Relaxed structures: Cu5Ge

Biaxial strain was applied to Cu5Ge in the (0001) plane. Positive strain is tensile. The atoms and the rest of the lattice relaxed, so that the only stress is the imposed one.

Cu5Ge (R32), relaxed in LDA (GPAW):
{"group": "R32", "cell": {"a": 4.399, "c": 12.392}, "sites": [["Cu", "6c", 0, 0, 0.1671], ["Cu", "9d", 0, 0.3315, 0], ["Ge", "3b", 0, 0, 0.5]]}

Cu5Ge (R32), relaxed in r2SCAN-L (VASP):
{"group": "R32", "cell": {"a": 4.498, "c": 12.69}, "sites": [["Cu", "6c", 0, 0, 0.1668], ["Cu", "9d", 0, 0.3319, 0], ["Ge", "3b", 0, 0, 0.5]]}

Cu5Ge (R32), relaxed in r2SCAN+D3(BJ)-ATM (our DFT code):
{"group": "R32", "cell": {"a": 4.438, "c": 12.526}, "sites": [["Cu", "6c", 0, 0, 0.1667], ["Cu", "9d", 0, 0.3322, 0], ["Ge", "3b", 0, 0, 0.5]]}

Cu5Ge (R32), +0.8% biaxial strain in the (0001) plane, relaxed in r2SCAN (our DFT code):
{"group": "R32", "cell": {"a": 4.491, "c": 12.496}, "sites": [["Cu", "6c", 0, 0, 0.1664], ["Cu", "9d", 0, 0.3325, 0], ["Ge", "3b", 0, 0, 0.5]]}

Cu5Ge (R32), +0.8% biaxial strain in the (0001) plane, relaxed in PBEsol (our DFT code):
{"group": "R32", "cell": {"a": 4.475, "c": 12.444}, "sites": [["Cu", "6c", 0, 0, 0.167], ["Cu", "9d", 0, 0.3316, 0], ["Ge", "3b", 0, 0, 0.5]]}

Cu5Ge (R32), +0.8% biaxial strain in the (0001) plane, relaxed in r2SCAN-L (VASP):
{"group": "R32", "cell": {"a": 4.534, "c": 12.616}, "sites": [["Cu", "6c", 0, 0, 0.1665], ["Cu", "9d", 0, 0.3322, 0], ["Ge", "3b", 0, 0, 0.5]]}

Cu5Ge (R32), +0.8% biaxial strain in the (0001) plane, relaxed in r2SCAN+D3(BJ)-ATM (our DFT code):
{"group": "R32", "cell": {"a": 4.473, "c": 12.451}, "sites": [["Cu", "6c", 0, 0, 0.1664], ["Cu", "9d", 0, 0.3325, 0], ["Ge", "3b", 0, 0, 0.5]]}

Cu5Ge (R32), +0.8% biaxial strain in the (0001) plane, relaxed in HSE06 (our DFT code):
{"group": "R32", "cell": {"a": 4.532, "c": 12.71}, "sites": [["Cu", "6c", 0, 0, 0.1649], ["Cu", "9d", 0, 0.3349, 0], ["Ge", "3b", 0, 0, 0.5]]}

Cu5Ge (R32), +0.8% biaxial strain in the (0001) plane, relaxed in LDA (CP2K):
{"group": "R32", "cell": {"a": 4.444, "c": 12.352}, "sites": [["Cu", "6c", 0, 0, 0.167], ["Cu", "9d", 0, 0.3317, 0], ["Ge", "3b", 0, 0, 0.5]]}

Cu5Ge (R32), +1.6% biaxial strain in the (0001) plane, relaxed in r2SCAN (our DFT code):
{"group": "R32", "cell": {"a": 4.527, "c": 12.418}, "sites": [["Cu", "6c", 0, 0, 0.1661], ["Cu", "9d", 0, 0.3329, 0], ["Ge", "3b", 0, 0, 0.5]]}

Cu5Ge (R32), +1.6% biaxial strain in the (0001) plane, relaxed in PBEsol (our DFT code):
{"group": "R32", "cell": {"a": 4.511, "c": 12.367}, "sites": [["Cu", "6c", 0, 0, 0.1667], ["Cu", "9d", 0, 0.3319, 0], ["Ge", "3b", 0, 0, 0.5]]}

Cu5Ge (R32), +1.6% biaxial strain in the (0001) plane, relaxed in r2SCAN-L (VASP):
{"group": "R32", "cell": {"a": 4.57, "c": 12.538}, "sites": [["Cu", "6c", 0, 0, 0.1662], ["Cu", "9d", 0, 0.3326, 0], ["Ge", "3b", 0, 0, 0.5]]}

Cu5Ge (R32), +1.6% biaxial strain in the (0001) plane, relaxed in r2SCAN+D3(BJ)-ATM (our DFT code):
{"group": "R32", "cell": {"a": 4.509, "c": 12.374}, "sites": [["Cu", "6c", 0, 0, 0.1661], ["Cu", "9d", 0, 0.3329, 0], ["Ge", "3b", 0, 0, 0.5]]}

Cu5Ge (R32), +1.6% biaxial strain in the (0001) plane, relaxed in HSE06 (our DFT code):
{"group": "R32", "cell": {"a": 4.568, "c": 12.641}, "sites": [["Cu", "6c", 0, 0, 0.1647], ["Cu", "9d", 0, 0.3354, 0], ["Ge", "3b", 0, 0, 0.5]]}

Cu5Ge (R32), +1.6% biaxial strain in the (0001) plane, relaxed in LDA (CP2K):
{"group": "R32", "cell": {"a": 4.479, "c": 12.273}, "sites": [["Cu", "6c", 0, 0, 0.1668], ["Cu", "9d", 0, 0.3319, 0], ["Ge", "3b", 0, 0, 0.5]]}

Cu5Ge (R32), +2.4% biaxial strain in the (0001) plane, relaxed in r2SCAN (our DFT code):
{"group": "R32", "cell": {"a": 4.562, "c": 12.341}, "sites": [["Cu", "6c", 0, 0, 0.1657], ["Cu", "9d", 0, 0.3334, 0], ["Ge", "3b", 0, 0, 0.5]]}

Cu5Ge (R32), +2.4% biaxial strain in the (0001) plane, relaxed in PBEsol (our DFT code):
{"group": "R32", "cell": {"a": 4.546, "c": 12.289}, "sites": [["Cu", "6c", 0, 0, 0.1664], ["Cu", "9d", 0, 0.3322, 0], ["Ge", "3b", 0, 0, 0.5]]}

Cu5Ge (R32), +2.4% biaxial strain in the (0001) plane, relaxed in LDA (GPAW):
{"group": "R32", "cell": {"a": 4.505, "c": 12.154}, "sites": [["Cu", "6c", 0, 0, 0.1664], ["Cu", "9d", 0, 0.3321, 0], ["Ge", "3b", 0, 0, 0.5]]}

Cu5Ge (R32), +2.4% biaxial strain in the (0001) plane, relaxed in r2SCAN-L (VASP):
{"group": "R32", "cell": {"a": 4.606, "c": 12.457}, "sites": [["Cu", "6c", 0, 0, 0.1658], ["Cu", "9d", 0, 0.3332, 0], ["Ge", "3b", 0, 0, 0.5]]}

Cu5Ge (R32), +2.4% biaxial strain in the (0001) plane, relaxed in r2SCAN+D3(BJ)-ATM (our DFT code):
{"group": "R32", "cell": {"a": 4.544, "c": 12.297}, "sites": [["Cu", "6c", 0, 0, 0.1658], ["Cu", "9d", 0, 0.3335, 0], ["Ge", "3b", 0, 0, 0.5]]}

Cu5Ge (R32), +2.4% biaxial strain in the (0001) plane, relaxed in HSE06 (our DFT code):
{"group": "R32", "cell": {"a": 4.604, "c": 12.555}, "sites": [["Cu", "6c", 0, 0, 0.1645], ["Cu", "9d", 0, 0.336, 0], ["Ge", "3b", 0, 0, 0.5]]}

Cu5Ge (R32), +2.4% biaxial strain in the (0001) plane, other dimensions held, relaxed in r2SCAN (our DFT code):
{"group": "R32", "cell": {"a": 4.562, "c": 12.572}, "sites": [["Cu", "6c", 0, 0, 0.1662], ["Cu", "9d", 0, 0.3327, 0], ["Ge", "3b", 0, 0, 0.5]]}

Cu5Ge (R32), +2.4% biaxial strain in the (0001) plane, other dimensions held, relaxed in PBEsol (our DFT code):
{"group": "R32", "cell": {"a": 4.546, "c": 12.519}, "sites": [["Cu", "6c", 0, 0, 0.1669], ["Cu", "9d", 0, 0.3316, 0], ["Ge", "3b", 0, 0, 0.5]]}

Cu5Ge (R32), +2.4% biaxial strain in the (0001) plane, other dimensions held, relaxed in r2SCAN-L (VASP):
{"group": "R32", "cell": {"a": 4.606, "c": 12.689}, "sites": [["Cu", "6c", 0, 0, 0.1664], ["Cu", "9d", 0, 0.332, 0], ["Ge", "3b", 0, 0, 0.5]]}

Cu5Ge (R32), +2.4% biaxial strain in the (0001) plane, other dimensions held, relaxed in r2SCAN+D3(BJ)-ATM (our DFT code):
{"group": "R32", "cell": {"a": 4.544, "c": 12.525}, "sites": [["Cu", "6c", 0, 0, 0.1662], ["Cu", "9d", 0, 0.3327, 0], ["Ge", "3b", 0, 0, 0.5]]}

Cu5Ge (R32), +2.4% biaxial strain in the (0001) plane, other dimensions held, relaxed in HSE06 (our DFT code):
{"group": "R32", "cell": {"a": 4.604, "c": 12.775}, "sites": [["Cu", "6c", 0, 0, 0.1647], ["Cu", "9d", 0, 0.3354, 0], ["Ge", "3b", 0, 0, 0.5]]}

Cu5Ge (R32), +2.4% biaxial strain in the (0001) plane, other dimensions held, relaxed in LDA (CP2K):
{"group": "R32", "cell": {"a": 4.515, "c": 12.428}, "sites": [["Cu", "6c", 0, 0, 0.1669], ["Cu", "9d", 0, 0.3314, 0], ["Ge", "3b", 0, 0, 0.5]]}
